Relaxed structures: R-3m PtCoO2(0001) on R-3m Bi2GeTe4(0001)

7 cells of PtCoO2(0001) on 3 of Bi2GeTe4(0001), with [5-4-10] along [10-10]; the film is strained by +0.8% and +0.8% in the plane and −0.1% along its normal. The learned potential PET-MAD placed the film on the substrate, for up to three pairs of terminations. DFT then relaxed up to 6 Å on each side of the interface, with the rest of the substrate held and the rest of the film rigid, and the same atoms of each slab alone.

The interface (12 Bi, 14 Co, 6 Ge, 28 O, 14 Pt and 24 Te atoms), relaxed in r2SCAN+rVV10:
98
Lattice="0 7.5043 0 -6.4989 -3.7521 0 0 0 50.4" pbc="T T F"
Te -4.33 -2.5 6.593
Te -6.496 1.252 6.593
Te -2.163 1.252 6.593
Bi -4.327 0.001 8.336
Bi -6.493 3.754 8.336
Bi -2.161 3.754 8.336
Te -6.497 -1.249 10.444
Te -2.164 -1.249 10.444
Te -4.331 2.503 10.444
Ge -4.333 -2.501 12.08
Ge -2.166 1.251 12.08
Ge 0 5.003 12.08
Te -4.333 0 13.728
Te 0 0 13.728
Te -2.166 3.752 13.728
Bi -2.166 -1.251 15.82
Bi -4.333 2.501 15.82
Bi 0 2.501 15.82
Te -4.333 -2.501 17.566
Te -2.166 1.251 17.566
Te 0 5.003 17.566
Te -4.333 0 20.687
Te 0 0 20.687
Te -2.166 3.752 20.687
Bi -2.166 -1.251 22.433
Bi -4.333 2.501 22.433
Bi 0 2.501 22.433
Te -4.333 -2.501 24.526
Te -2.166 1.251 24.526
Te 0 5.003 24.526
Ge -4.333 0 26.173
Ge 0 0 26.173
Ge -2.166 3.752 26.173
Te -4.319 2.548 27.825
Te -0.044 2.486 27.829
Te -2.132 6.221 27.825
Bi -2.218 1.297 29.893
Bi -0.022 4.937 29.894
Bi -4.266 5.022 29.892
Te -0.002 -0.001 31.486
Te -4.342 -0.002 31.896
Te -2.172 3.751 31.897
Pt -4.676 -1.574 33.965
Pt -0.008 -0.003 33.983
Pt -2.814 0.493 33.967
Pt -5.531 1.072 33.967
Pt -0.978 2.698 33.961
Pt -3.686 3.242 33.959
Pt -1.859 5.316 33.96
O -0.007 -0.002 36.047
O -4.654 -1.633 36.061
O -2.77 0.541 36.06
O -5.594 1.086 36.062
O -0.921 2.664 36.072
O -3.739 3.208 36.073
O -1.859 5.378 36.072
Co -6.193 -2.149 37.019
Co -1.553 -0.534 37.019
Co -4.339 -0.002 37.001
Co -2.478 2.143 37.016
Co -5.271 2.677 37.02
Co -0.628 4.29 37.016
Co -3.413 4.818 37.016
O -3.104 -1.069 37.971
O -5.881 -0.538 37.971
O -1.242 1.075 37.978
O -4.032 1.601 37.971
O -2.173 3.75 37.977
O -4.956 4.282 37.979
O -0.322 5.894 37.979
Pt -3.098 -1.074 39.978
Pt -5.884 -0.538 39.978
Pt -1.242 1.07 39.978
Pt -4.027 1.606 39.978
Pt -2.17 3.75 39.978
Pt -4.955 4.286 39.978
Pt -0.313 5.894 39.978
O -3.093 -1.073 41.949
O -5.878 -0.537 41.949
O -1.236 1.071 41.949
O -4.021 1.607 41.949
O -2.164 3.751 41.949
O -4.95 4.287 41.949
O -0.308 5.895 41.949
Co -4.642 -1.61 42.938
Co -2.785 0.534 42.938
Co -5.57 1.07 42.938
Co -0.928 2.678 42.938
Co -3.713 3.214 42.938
Co -1.856 5.358 42.938
Co 0 7.502 42.938
O -6.189 -2.147 43.8
O -1.547 -0.539 43.8
O -4.332 -0.003 43.8
O -2.475 2.141 43.8
O -5.261 2.677 43.8
O -0.618 4.285 43.8
O -3.404 4.821 43.8

The strained slab of R-3m PtCoO2(0001) alone (14 Co, 28 O and 14 Pt atoms), relaxed in r2SCAN+rVV10:
56
Lattice="0 7.5043 0 -6.4989 -3.7521 0 0 0 23.04" pbc="T T F"
Pt -4.659 -1.614 6.64
Pt -0.017 -0.006 6.64
Pt -2.802 0.53 6.64
Pt -5.587 1.066 6.64
Pt -0.945 2.674 6.64
Pt -3.73 3.21 6.64
Pt -1.874 5.354 6.64
O -4.654 -1.615 8.68
O -0.012 -0.007 8.68
O -2.797 0.529 8.68
O -5.582 1.065 8.68
O -0.94 2.673 8.68
O -3.725 3.209 8.68
O -1.869 5.353 8.68
Co -6.201 -2.151 9.635
Co -1.559 -0.543 9.635
Co -4.344 -0.007 9.635
Co -2.488 2.137 9.635
Co -5.273 2.673 9.635
Co -0.631 4.281 9.635
Co -3.416 4.817 9.635
O -3.106 -1.079 10.599
O -5.892 -0.543 10.599
O -1.25 1.064 10.599
O -4.035 1.601 10.599
O -2.178 3.745 10.598
O -4.963 4.281 10.599
O -0.321 5.889 10.599
Pt -3.103 -1.077 12.601
Pt -5.888 -0.541 12.601
Pt -1.246 1.067 12.601
Pt -4.031 1.603 12.601
Pt -2.175 3.747 12.601
Pt -4.96 4.283 12.601
Pt -0.318 5.891 12.601
O -3.097 -1.077 14.572
O -5.883 -0.541 14.572
O -1.24 1.067 14.572
O -4.026 1.603 14.572
O -2.169 3.747 14.572
O -4.954 4.283 14.572
O -0.312 5.892 14.572
Co -4.646 -1.613 15.561
Co -2.789 0.531 15.561
Co -5.574 1.067 15.561
Co -0.932 2.675 15.561
Co -3.718 3.211 15.561
Co -1.861 5.355 15.561
Co -0.004 7.499 15.561
O -6.193 -2.15 16.423
O -1.551 -0.542 16.423
O -4.337 -0.006 16.423
O -2.48 2.138 16.423
O -5.265 2.674 16.423
O -0.623 4.282 16.423
O -3.408 4.818 16.423
